Relaxed crystal structures

YbCu2Ge2 (I4/mmm), relaxed in r2SCAN:
{"group": "I4/mmm", "cell": {"a": 4.061, "c": 10.155}, "sites": [["Yb", "2a", 0, 0, 0], ["Cu", "4d", 0, 0.5, 0.25], ["Ge", "4e", 0, 0, 0.3794]]}

SrCu2Si2 (I4/mmm), relaxed in PBE:
{"group": "I4/mmm", "cell": {"a": 4.203, "c": 9.935}, "sites": [["Sr", "2a", 0, 0, 0], ["Cu", "4d", 0, 0.5, 0.25], ["Si", "4e", 0, 0, 0.3761]]}

NaCu2P2 (I4/mmm), relaxed in PBE:
{"group": "I4/mmm", "cell": {"a": 4.01, "c": 9.537}, "sites": [["Na", "2a", 0, 0, 0], ["Cu", "4d", 0, 0.5, 0.25], ["P", "4e", 0, 0, 0.384]]}
